Relaxed structures: amorphous SiO2/HfO2 with an oxide layer of 75% Ge and 25% Eu

Each slab has the added oxide between SiO2 below and HfO2 above. Learned potentials melted, quenched and relaxed it. DFT then relaxed only its middle, for up to 12 steps.

A slab (Eu2Ge6Hf24O111Si24), relaxed in r2SCAN:
167
Lattice="10.5 0 0 0 10.5 0 0 0 29" pbc="T T F"
O 1.498 8.148 5.094
O 4.139 8.991 5.223
O 9.318 9.075 5.196
O 3.448 6.298 5.513
O 6.758 9.815 5.463
Si 2.994 7.885 5.697
Si 0.307 8.926 5.885
O 0.81 10.486 5.988
Si 5.265 9.789 6.149
Si 8.231 9.89 6.122
O 5.073 0.924 6.324
O 8.931 0.849 6.513
O 4.364 3.748 6.554
O 0.397 2.699 6.766
Si 3.603 5.219 6.774
Si 0.012 1.104 6.876
Si 4.455 2.186 7.161
O 2.082 4.79 7.205
O 2.825 8.132 7.304
O 10.45 8.149 7.303
O 2.952 1.601 7.359
O 5.263 8.869 7.527
O 8.076 9.159 7.555
Si 1.056 3.74 7.875
O 4.382 6.175 7.882
O 8.307 6.559 7.974
Si 9.045 8.014 8.133
Si 4.171 7.804 8.163
O 0.596 0.721 8.374
O 5.297 2.321 8.56
Si 2.056 1.378 8.692
O 6.665 4.502 8.675
O 10.365 4.466 8.681
O 1.825 2.927 9.115
Si 7.603 5.727 9.17
O 8.569 2.514 9.314
Si 5.877 3.432 9.572
O 3.986 8.081 9.741
O 9.309 8.318 9.693
O 2.789 0.447 9.764
Si 9.416 3.702 9.814
O 6.672 6.789 10.001
O 4.427 3.994 10.261
O 8.601 5.097 10.277
O 6.627 3.218 11.051
O 10.338 3.35 11.189
Si 3.938 8.19 11.348
Si 9.384 8.592 11.256
Si 2.841 0.52 11.365
Si 3.821 3.363 11.608
Si 6.745 7.082 11.582
O 3.819 1.757 11.726
O 9.363 10.162 11.704
O 0.636 5.724 11.844
O 0.364 8.201 11.78
O 3.5 9.66 11.89
O 1.354 0.81 11.96
O 2.831 7.179 11.95
O 8.119 7.849 11.98
O 5.417 7.922 11.965
O 2.388 3.858 12.115
Si 0.799 4.178 12.129
Si 6.474 4.081 12.397
O 6.668 5.676 12.416
Si 1.289 7.071 12.455
Si 10.469 0.33 12.651
O 4.878 3.799 12.845
O 9.705 1.592 13.397
O 7.341 3.501 13.657
O 0.448 3.912 13.787
O 0.462 9.843 13.89
O 1.19 6.984 14.05
Si 10.356 2.558 14.502
O 3.907 1.186 14.823
Eu 4.314 3.284 15.044
O 3.714 5.496 14.988
O 1.067 1.756 15.212
O 8.627 5.594 15.173
O 7.944 8.599 15.204
Ge 7.81 4.019 15.259
Ge 0.789 0.025 15.449
O 4.535 8.448 15.395
Eu 1.446 5.569 15.569
O 9.292 3.081 15.704
Hf 4.567 10.3 15.904
Ge 8.112 7.05 16.027
O 6.508 0.326 16.052
O 9.656 0.237 16.158
O 6.369 3.568 16.187
Hf 4.509 6.702 16.241
Ge 8.055 10.058 16.173
O 2.53 3.626 16.36
O 2.109 9.858 16.38
O 6.502 6.59 16.487
O 2.535 7.02 16.921
O 9.541 7.434 17.044
O 4.116 10.099 17.922
O 4.622 4.943 17.973
O 8.16 9.789 17.988
O 0.711 1.896 18.077
O 7.82 2.031 18.116
O 4.282 2.287 18.095
O 0.651 4.537 18.055
O 7.968 4.549 18.11
Hf 2.538 8.658 18.056
Hf 2.364 3.122 18.195
Hf 6.102 3.247 18.299
O 4.555 7.636 18.337
Hf 9.528 3.091 18.394
O 0.571 9.22 18.427
Ge 9.395 8.409 18.597
O 7.642 7.543 18.727
Ge 6.044 8.102 19.136
O 2.366 6.933 19.519
Hf 0.772 0.455 19.619
Hf 7.805 0.596 19.598
Hf 4.202 0.703 19.592
Hf 4.144 5.842 19.628
O 9.734 6.892 19.638
Hf 0.821 5.691 19.679
Hf 7.827 5.7 19.69
O 2.449 1.646 19.807
O 6.033 1.611 19.771
O 9.546 1.618 19.89
O 2.578 4.384 19.98
O 2.591 9.646 20.005
O 6.043 9.605 20.009
O 6.154 4.299 20.052
O 9.535 4.329 20.113
O 9.348 9.548 20.121
O 5.934 6.752 20.259
O 0.782 0.22 21.735
O 4.268 0.212 21.729
O 7.787 0.214 21.734
O 0.784 5.469 21.729
O 4.284 5.465 21.733
O 7.765 5.468 21.734
O 0.778 2.946 21.932
O 4.277 2.936 21.916
O 7.772 2.942 21.922
O 0.782 8.192 21.922
O 4.281 8.188 21.924
O 7.784 8.192 21.932
Hf 2.53 4.059 22.213
Hf 6.022 4.061 22.217
Hf 9.525 4.057 22.215
Hf 2.531 9.31 22.215
Hf 6.03 9.303 22.213
Hf 9.534 9.311 22.221
Hf 0.779 1.473 23.318
Hf 4.274 1.472 23.31
Hf 7.775 1.475 23.312
Hf 0.782 6.725 23.312
Hf 4.28 6.721 23.317
Hf 7.779 6.721 23.318
O 2.526 0.181 23.69
O 6.025 0.181 23.677
O 9.532 0.183 23.692
O 2.532 2.624 23.741
O 6.022 2.622 23.741
O 9.521 2.622 23.74
O 2.532 5.432 23.684
O 6.025 5.429 23.695
O 9.527 5.432 23.681
O 2.53 7.874 23.742
O 6.029 7.871 23.744
O 9.535 7.872 23.744

A slab (Eu2Ge6Hf24O111Si24), relaxed in r2SCAN:
167
Lattice="10.5 0 0 0 10.5 0 0 0 29" pbc="T T F"
O 9.98 6.447 5.073
O 8.835 9.25 5.094
O 1.002 4.284 5.419
O 8.344 1.584 5.501
Si 9.176 7.733 5.712
O 3.7 4.014 5.837
O 8.813 4.104 5.815
O 4.013 0.08 5.875
O 2.123 1.965 5.94
Si 10.143 5.045 5.914
O 7.734 7.048 5.904
O 5.351 8.254 5.868
Si 8.335 0.041 6.023
O 6.27 3.27 6.085
Si 2.203 3.553 6.245
Si 7.845 2.907 6.336
O 1.362 9.98 6.299
O 6.756 10.362 6.362
Si 2.582 0.539 6.527
O 5.545 5.747 6.455
Si 5.262 9.753 6.491
Si 6.294 7.138 6.585
Si 5.084 4.227 6.653
O 10.095 8.07 7.008
O 9.394 0.018 7.278
Si 0.196 9.522 7.364
O 10.331 5.324 7.516
O 1.98 3.914 7.833
O 7.871 2.614 7.951
O 2.798 0.661 8.127
O 6.611 7.559 8.132
O 4.989 9.603 8.078
O 4.756 4.007 8.223
Si 0.583 4.335 8.563
O 10.26 2.956 8.735
O 0.914 9.46 8.813
Si 6.13 8.819 9.063
Si 8.719 3.093 9.239
Si 2.017 10.475 9.419
O 5.252 1.644 9.607
Si 4.557 3.167 9.587
O 7.642 9.229 9.649
O 8.502 4.583 9.879
O 1.064 4.948 9.973
O 3.083 3.244 10.196
O 1.221 1.031 10.334
O 8.176 2.011 10.313
O 2.948 9.565 10.347
O 5.349 8.676 10.469
Ge 6.504 2.121 10.802
O 5.603 3.714 10.769
Si 1.968 4.094 11.027
O 7.712 6.943 11.042
Si 8.234 8.506 11.022
Si 8.3 5.41 11.33
O 9.856 8.359 11.346
Si 4.074 9.08 11.381
Si 0.843 1.46 11.859
O 1.03 3.088 11.865
O 2.817 5.137 11.935
O 9.787 5.653 11.995
O 3.722 7.663 12.095
O 7.723 9.495 12.223
O 9.839 1.023 12.261
O 7.413 4.558 12.324
O 6.743 1.563 12.418
O 4.286 10.22 12.505
Ge 10.233 7.201 12.656
Ge 8.213 0.581 12.782
O 1.931 0.799 12.845
Si 2.877 6.502 12.813
O 1.431 7.118 13.123
O 4.143 2.35 13.162
Eu 5.456 4.124 13.196
Si 3.488 0.91 13.363
O 3.834 5.933 14.059
O 9.454 7.596 14.151
O 8.179 0.723 14.485
O 6.455 6.231 14.451
O 3.411 0.472 14.946
Ge 4.967 6.899 15.097
O 0.147 2.292 15.179
O 6.321 3.558 15.187
O 9.166 4.553 15.322
O 4.177 8.389 15.297
O 0.586 9.828 15.35
O 1.491 4.46 15.505
Si 0.014 3.785 15.708
Hf 9.618 0.715 15.843
Hf 2.488 9.428 15.81
Hf 7.373 5.078 15.923
Hf 9.937 8.117 15.987
O 1.505 7.555 16.191
O 8.761 9.527 16.551
O 5.461 6.253 16.724
Eu 6.108 2.009 16.829
O 8.409 1.961 16.968
O 8.811 6.611 17.056
Hf 2.283 3.93 17.237
O 0.159 3.755 17.445
O 3.859 2.747 17.5
O 6.896 4.019 17.638
O 2.292 9.553 17.778
O 2.877 5.56 17.878
O 10.478 0.876 17.976
O 6.626 8.253 17.956
Si 5.474 7.139 18.137
Hf 1.948 7.288 18.116
O 0.002 8.315 18.195
O 3.99 7.813 18.256
Ge 8.798 1.354 18.635
O 4.593 0.521 18.7
O 7.072 0.778 18.667
Ge 9.358 6.881 18.743
O 0.492 6.046 19.018
O 5.792 6.053 19.301
Hf 3.652 2.087 19.39
Hf 10.487 4.138 19.428
Hf 0.562 9.982 19.388
O 1.875 3.282 19.453
Hf 6.83 4.459 19.535
O 8.704 5.313 19.466
Hf 7.23 9.423 19.457
Hf 3.677 9.48 19.492
O 8.93 2.796 19.791
O 9.114 10.495 19.824
O 2.236 0.578 19.894
O 5.404 2.983 19.98
O 8.645 7.964 19.957
O 1.936 8.339 19.984
O 5.449 8.694 20.122
O 0.164 4.217 21.608
O 3.662 4.215 21.611
O 7.167 4.22 21.613
O 0.169 9.466 21.62
O 3.678 9.469 21.619
O 7.173 9.471 21.623
O 0.169 1.692 21.802
O 3.669 1.693 21.809
O 7.169 1.697 21.815
O 0.169 6.945 21.806
O 3.669 6.946 21.806
O 7.168 6.947 21.813
Hf 1.918 2.811 22.093
Hf 5.418 2.811 22.099
Hf 8.92 2.812 22.096
Hf 1.919 8.062 22.101
Hf 5.42 8.063 22.105
Hf 8.92 8.065 22.106
Hf 0.171 0.229 23.198
Hf 3.67 0.227 23.2
Hf 7.17 0.229 23.204
Hf 0.166 5.475 23.191
Hf 3.665 5.476 23.192
Hf 7.167 5.476 23.197
O 1.917 1.379 23.624
O 5.417 1.379 23.629
O 8.924 1.38 23.626
O 1.915 4.186 23.561
O 5.416 4.186 23.567
O 8.918 4.187 23.565
O 1.917 6.625 23.622
O 5.414 6.625 23.628
O 8.919 6.626 23.626
O 1.922 9.437 23.57
O 5.421 9.439 23.575
O 8.921 9.438 23.578

A slab (Eu2Ge6Hf24O111Si24), relaxed in r2SCAN:
167
Lattice="10.5 0 0 0 10.5 0 0 0 29" pbc="T T F"
O 6.786 10.088 5.119
O 1.712 0.873 5.248
O 9.535 0.22 5.325
O 4.285 0.281 5.313
O 4.627 8.132 5.379
O 4.343 5.45 5.626
O 7.779 2.079 5.679
O 3.583 2.873 5.671
O 2.183 6.984 5.694
Si 5.308 9.598 5.73
Si 8.001 0.454 5.857
Si 3.167 1.306 5.88
O 9.868 6.897 6.004
Si 0.483 0.132 6.059
Si 3.774 6.914 6.09
O 8.024 4.979 6.27
O 0.832 9.074 6.333
Si 4.42 4.039 6.454
Si 0.841 7.464 6.482
Si 7.532 3.424 6.602
O 5.934 3.531 6.661
Si 8.569 6.41 6.893
O 7.524 7.674 7.135
O 5.565 9.463 7.327
O 7.997 10.326 7.386
O 0.487 0.898 7.506
O 3.092 1.121 7.485
O 3.866 6.94 7.735
Si 7.041 9.083 7.889
O 8.294 2.97 7.954
O 3.903 4.361 7.968
O 1.005 6.893 8.006
O 9.058 6.115 8.403
Si 1.804 0.98 8.451
Si 3.947 5.738 8.841
O 9.69 8.664 8.887
Si 10.244 7.051 9.037
Si 10.245 10.135 9.084
O 1.355 10.099 9.255
Si 8.458 2.296 9.416
O 6.768 8.948 9.444
O 9.348 0.847 9.493
O 1.753 2.144 9.542
O 5.366 5.841 9.692
O 2.78 5.644 9.938
O 7.05 1.875 10.059
O 9.308 3.344 10.277
O 0.169 6.868 10.525
Si 6.037 9.078 10.927
O 4.443 9.464 11.018
Si 1.949 2.193 11.209
Si 5.735 6.032 11.313
O 2.857 3.502 11.512
Si 2.938 5.121 11.503
O 6.187 7.581 11.525
O 2.558 0.738 11.556
O 2.002 8.528 11.567
O 6.941 10.226 11.596
Si 7.01 1.362 11.654
Si 9.543 3.057 11.888
Si 1.004 7.272 11.89
Si 3.086 9.725 11.941
O 0.55 2.47 11.957
O 6.885 5.099 11.963
O 4.351 5.652 12.058
O 8.482 1.865 12.242
O 1.776 5.905 12.296
O 5.843 1.95 12.506
O 9.291 4.463 12.649
O 10.345 7.557 12.938
Si 7.861 5.034 13.309
O 3.312 9.7 13.521
O 0.236 10.285 13.646
O 8.073 9.126 13.85
Ge 9.807 8.895 13.935
O 7.761 6.481 14.029
O 5.293 7.955 14.444
O 7.653 3.917 14.461
Eu 6.121 2.035 14.704
Ge 7.034 7.961 14.71
O 4.571 3.491 14.973
Ge 4.26 9.317 14.996
O 5.26 0.148 15.317
O 10.403 2.277 15.315
Eu 1.079 0.456 15.581
O 10.351 8.415 15.593
Hf 9.122 3.469 15.966
O 9.82 5.422 16.016
O 2.922 9.095 16.133
Ge 3.41 3.526 16.195
O 2.57 1.967 16.358
O 7.667 2.109 16.384
O 2.529 4.998 16.375
O 7.348 8.346 16.354
Ge 10.263 6.971 16.589
O 1.199 7.068 17.691
O 1.226 0.085 17.898
O 9.357 3.229 17.994
O 4.034 3.403 17.952
O 9.237 7.386 17.988
O 8.998 0.011 18.124
O 6.525 0.072 18.124
O 3.71 7.103 18.194
Hf 2.61 8.877 18.212
Hf 7.637 8.851 18.25
O 3.753 0.067 18.271
Hf 2.403 5.406 18.339
Hf 7.729 1.739 18.364
O 1.53 3.542 18.407
O 6.811 3.807 18.385
O 6.72 6.788 18.404
Hf 2.468 1.729 18.467
Ge 7.366 5.313 19.081
Hf 10.322 0.018 19.6
Hf 10.442 3.478 19.637
Hf 5.163 0.052 19.66
Hf 5.087 3.525 19.695
O 0.849 5.459 19.734
Hf 5.034 7.085 19.706
Hf 10.35 7.196 19.68
O 1.037 8.793 19.667
O 6.206 1.836 19.819
O 6.187 8.771 19.759
O 0.966 1.678 19.887
O 3.63 5.23 20.023
O 8.868 5.319 19.993
O 8.953 1.798 20.1
O 3.694 1.894 20.119
O 3.69 8.79 20.094
O 8.93 8.778 20.1
O 6.087 5.292 20.31
O 4.808 0.055 21.758
O 10.057 0.053 21.756
O 4.808 3.558 21.759
O 10.059 3.554 21.755
O 4.808 7.057 21.757
O 10.057 7.053 21.755
O 2.28 0.056 21.953
O 7.529 0.054 21.951
O 2.28 3.554 21.954
O 7.53 3.553 21.952
O 2.28 7.056 21.952
O 7.529 7.053 21.951
Hf 3.392 1.805 22.242
Hf 8.642 1.804 22.238
Hf 3.393 5.307 22.241
Hf 8.643 5.304 22.238
Hf 3.394 8.806 22.24
Hf 8.642 8.805 22.238
Hf 0.806 0.053 23.342
Hf 6.056 0.053 23.342
Hf 0.805 3.553 23.341
Hf 6.057 3.554 23.343
Hf 0.805 7.053 23.341
Hf 6.056 7.053 23.341
O 4.759 1.807 23.716
O 10.008 1.807 23.713
O 4.759 5.311 23.717
O 10.009 5.306 23.714
O 4.759 8.807 23.716
O 10.008 8.805 23.713
O 1.951 1.803 23.765
O 7.201 1.804 23.764
O 1.949 5.304 23.763
O 7.201 5.303 23.763
O 1.951 8.804 23.765
O 7.202 8.803 23.761

A slab (Eu2Ge6Hf24O111Si24), relaxed in r2SCAN:
167
Lattice="10.5 0 0 0 10.5 0 0 0 29" pbc="T T F"
O 10.209 9.089 5.33
O 7.659 10.104 5.32
O 9.969 1.146 5.417
O 5.818 1.536 5.434
O 5.078 9.391 5.394
O 4.571 6.675 5.511
O 2.568 8.235 5.53
O 1.618 2.688 5.68
Si 9.177 10.267 5.85
Si 6.171 0 5.896
O 4.926 4.071 5.881
O 2.42 5.132 5.921
Si 4.148 8.184 5.984
Si 1.2 8.951 6.044
O 7.561 3.459 6.069
O 1.77 10.483 6.056
Si 0.911 1.338 6.186
Si 6.017 2.934 6.274
Si 4.015 5.354 6.299
Si 1.333 4.062 6.515
O 10.188 4.301 6.521
Si 8.727 3.839 7.159
O 0.701 8.116 7.348
O 6.209 0.022 7.526
O 9.097 10.41 7.49
O 4.386 8.223 7.607
O 0.667 1.459 7.786
O 5.759 2.565 7.845
O 4.184 5.686 7.908
O 1.819 3.884 8.036
O 8.077 5.046 8.02
O 8.884 2.545 8.132
Si 9.695 1.157 8.376
Si 5.887 1.155 8.635
Si 4.749 7.035 8.667
O 6.361 6.863 8.877
Si 0.97 7.788 8.883
O 1.428 6.238 9.105
O 4.478 0.233 9.304
Si 7.229 5.595 9.346
O 2.102 8.934 9.348
Si 2.105 4.789 9.378
O 10.067 7.921 9.594
O 9.687 0.554 9.871
O 6.878 1.419 9.862
Si 3.614 9.414 9.915
O 4.337 7.915 9.988
O 6.061 4.661 10.087
O 3.525 5.271 10.117
O 1.535 3.712 10.465
O 8.253 6.19 10.456
Si 9.25 7.398 10.872
Si 4.742 4.731 11.062
O 8.641 8.83 11.35
Si 9.313 10.339 11.289
Si 7.053 1.729 11.473
O 3.381 9.779 11.506
O 7.554 3.287 11.698
O 3.933 3.447 11.714
Si 2.247 3.577 11.928
O 10.278 6.74 11.934
O 8.251 0.789 12.022
O 5.718 1.395 12.215
O 0.16 10.325 12.174
O 5.099 5.593 12.404
O 1.856 5.072 12.528
O 2.03 2.349 12.874
O 9.992 4.207 12.856
Si 0.343 5.571 12.882
Si 3.266 9.172 13.014
Ge 8.286 3.978 13.124
O 2.768 7.637 13.069
Eu 4.023 1.469 13.426
O 7.777 5.639 13.474
O 2.206 10.243 13.742
Si 0.564 10.424 13.735
O 4.613 9.511 13.806
Ge 4.947 5.286 14.129
O 8.03 2.731 14.315
O 0.575 6.248 14.369
O 0.041 1.273 14.495
Ge 2.29 6.705 14.484
O 5.378 3.609 14.566
O 10.453 9.18 14.555
O 3.325 5.337 14.789
O 5.807 6.518 15.027
Ge 7.58 6.258 15.16
Ge 9.064 1.733 15.299
O 5.131 1.113 15.443
Eu 5.986 9.471 15.604
O 7.944 0.465 15.789
O 2.227 7.773 15.835
O 7.965 7.85 15.781
O 8.165 4.84 15.955
Ge 5.525 2.646 16.095
Hf 0.222 8.312 16.282
O 9.306 2.398 16.958
O 4.447 3.219 17.309
O 4.517 9.09 17.29
O 6.804 2.531 17.41
O 9.867 6.821 17.352
O 9.499 9.514 17.537
O 1.723 2.961 17.615
O 1.47 9.206 17.582
O 4.272 6.109 17.671
Hf 8.131 4.243 17.842
O 1.782 6.087 17.803
O 6.965 9.574 17.785
Hf 8.2 0.731 17.894
O 7.174 6.091 17.937
Hf 3.064 7.804 17.94
Hf 2.954 4.453 18.092
Hf 8.201 7.877 18.116
O 9.767 4.385 18.902
O 9.722 0.971 19.136
Hf 0.601 2.56 19.126
O 4.501 0.861 19.17
Hf 5.454 2.562 19.25
Hf 5.555 6.109 19.233
Hf 0.345 6.212 19.188
Hf 5.421 9.607 19.172
Hf 0.407 9.7 19.235
O 4.365 7.869 19.525
O 7.018 0.984 19.575
O 6.95 4.191 19.553
O 4.379 4.327 19.564
O 9.617 7.9 19.573
O 1.619 0.835 19.688
O 1.676 4.376 19.726
O 1.706 7.875 19.661
O 6.872 7.874 19.684
O 0.526 2.61 21.304
O 5.776 2.612 21.308
O 0.531 6.112 21.306
O 5.779 6.11 21.307
O 0.528 9.614 21.307
O 5.779 9.613 21.308
O 3.054 2.612 21.506
O 8.305 2.61 21.503
O 3.058 6.11 21.505
O 8.307 6.111 21.502
O 3.057 9.612 21.505
O 8.306 9.611 21.511
Hf 1.943 0.86 21.79
Hf 7.194 0.861 21.793
Hf 1.944 4.361 21.791
Hf 7.193 4.361 21.79
Hf 1.946 7.861 21.79
Hf 7.195 7.86 21.792
Hf 4.529 2.61 22.895
Hf 9.78 2.61 22.891
Hf 4.531 6.109 22.894
Hf 9.78 6.109 22.892
Hf 4.531 9.611 22.893
Hf 9.783 9.61 22.895
O 0.579 0.862 23.264
O 3.386 0.861 23.317
O 5.827 0.862 23.266
O 8.637 0.863 23.319
O 0.576 4.36 23.262
O 3.384 4.361 23.319
O 5.826 4.36 23.264
O 8.635 4.361 23.314
O 0.578 7.862 23.263
O 3.387 7.861 23.316
O 5.828 7.859 23.265
O 8.637 7.858 23.318

A slab (Eu2Ge6Hf24O111Si24), relaxed in r2SCAN:
167
Lattice="10.5 0 0 0 10.5 0 0 0 30" pbc="T T F"
O 7.376 3.233 5.415
O 6.539 0.26 5.823
Si 7.037 1.801 6.2
O 9.09 5.178 6.315
O 6.461 5.6 6.369
Si 7.638 4.477 6.456
O 8.537 1.467 6.728
O 4.227 7.091 6.829
O 10.352 9.984 6.785
O 5.668 2.308 6.94
O 6.605 8.215 6.888
O 0.634 2.072 7.008
O 10.481 7.232 7.043
Si 6.073 9.755 7.04
Si 5.798 6.813 7.198
O 4.453 9.65 7.176
Si 9.944 0.983 7.314
O 2.06 8.692 7.31
O 3.15 3.108 7.405
O 0.946 4.693 7.417
Si 10.15 5.696 7.44
Si 3.575 8.362 7.646
Si 0.469 8.68 7.56
Si 1.544 3.213 7.746
O 7.687 3.846 7.954
Si 4.573 2.698 8.066
O 6.627 10.364 8.455
O 5.784 6.479 8.805
O 9.738 0.863 8.915
O 9.519 5.755 8.934
O 4.537 1.378 9.022
O 5.279 3.87 8.98
O 0.088 8.867 9.142
O 3.736 7.984 9.236
O 1.504 2.949 9.334
Si 6.876 3.673 9.338
Si 5.978 0.838 9.587
O 6.955 2.12 9.814
Si 4.839 7.06 10.01
Si 10.134 10.229 9.973
O 9.66 3.182 10.114
Si 9.235 4.76 10.222
O 7.603 4.674 10.396
Si 0.546 2.375 10.498
O 0.669 0.745 10.793
O 4.111 5.9 10.881
O 8.848 9.993 10.898
O 5.855 0.081 10.992
O 5.723 7.957 11.026
O 10.045 5.282 11.528
O 1.005 3.033 11.914
Si 5.88 9.287 11.949
O 2 5.463 12.435
Si 3.622 5.597 12.409
Si 0.679 4.546 12.45
Si 8.757 9.854 12.524
O 7.317 9.092 12.746
O 9.992 8.812 12.783
O 4.172 4.178 13.002
O 4.731 9.489 13.047
O 2.309 8.296 13.069
O 8.964 0.679 13.4
O 4.33 6.724 13.366
Ge 0.932 9.081 13.7
O 0.054 4.14 13.909
Ge 3.893 8.325 14.072
O 6.492 4.45 14.236
O 1.269 0.202 14.351
Si 4.968 4.047 14.43
O 9.283 6.325 14.494
Eu 7.103 6.507 14.491
Eu 10.257 1.845 14.674
O 4.661 2.575 15.099
Si 10.235 5.268 15.227
O 5.578 8.053 15.194
O 1.362 5.566 15.337
O 0.41 8.522 15.353
O 4.29 5.138 15.501
O 3.09 8.811 15.548
O 9.355 4.022 16.009
O 8.05 8.264 16.081
Ge 2.724 5.073 16.264
O 6.454 0.063 16.44
Hf 1.68 9.895 16.425
Si 3.838 2.332 16.46
O 2.558 3.343 16.503
Ge 6.37 8.847 16.544
Ge 9.714 7.996 16.557
O 0.127 0.869 16.673
O 3.14 0.883 16.69
O 7.193 5.637 16.74
O 7.028 2.911 16.824
Si 7.965 4.193 16.893
O 10.091 6.295 16.891
O 2.685 6.162 17.633
O 0.042 9.011 17.765
O 4.668 2.392 17.909
Hf 6.805 1.246 18.017
O 6.009 8 18.075
O 2.417 9.53 18.314
O 8.688 2.04 18.423
O 8.448 4.563 18.495
Hf 10.057 0.648 18.613
O 1.065 4.146 18.59
O 8.206 10.123 18.613
O 5.23 10.483 18.805
Hf 3.411 0.807 18.85
O 4.973 5.277 18.876
Hf 10.399 5.708 18.867
Hf 6.915 6.179 18.871
O 1.452 1.337 19.031
O 8.788 7.098 19.118
Ge 3.332 6.033 19.247
O 1.21 6.903 19.685
O 6.586 2.325 19.856
O 3.607 7.591 19.97
Hf 1.69 8.765 20.021
Hf 5.213 8.906 20.048
Hf 8.481 3.233 20.133
Hf 5.031 3.556 20.067
Hf 8.356 8.811 20.119
O 3.421 2.337 20.226
Hf 1.381 3.04 20.163
O 10.098 2.061 20.439
O 6.66 7.503 20.379
O 10.311 9.698 20.383
O 3.104 4.806 20.518
O 6.838 4.766 20.54
O 10.079 4.691 20.608
O 3.308 10.029 20.596
O 6.805 9.998 20.71
O 1.512 3.578 22.223
O 5.006 3.579 22.221
O 8.509 3.584 22.216
O 1.507 8.83 22.219
O 5.015 8.831 22.217
O 8.505 8.832 22.22
O 1.508 0.854 22.419
O 5.011 0.855 22.413
O 8.509 0.859 22.404
O 1.511 6.104 22.415
O 5.009 6.106 22.411
O 8.508 6.107 22.412
Hf 3.26 4.989 22.707
Hf 6.758 4.991 22.702
Hf 10.259 4.993 22.702
Hf 3.259 10.242 22.702
Hf 6.761 10.239 22.702
Hf 10.256 10.242 22.703
Hf 1.509 2.327 23.807
Hf 5.011 2.324 23.804
Hf 8.509 2.326 23.799
Hf 1.509 7.576 23.802
Hf 5.011 7.576 23.802
Hf 8.508 7.576 23.803
O 3.261 1.177 24.23
O 6.763 1.175 24.227
O 10.254 1.178 24.23
O 3.259 3.617 24.181
O 6.758 3.616 24.172
O 10.257 3.619 24.174
O 3.261 6.428 24.23
O 6.758 6.425 24.229
O 10.259 6.427 24.228
O 3.259 8.869 24.171
O 6.758 8.868 24.178
O 10.254 8.869 24.175
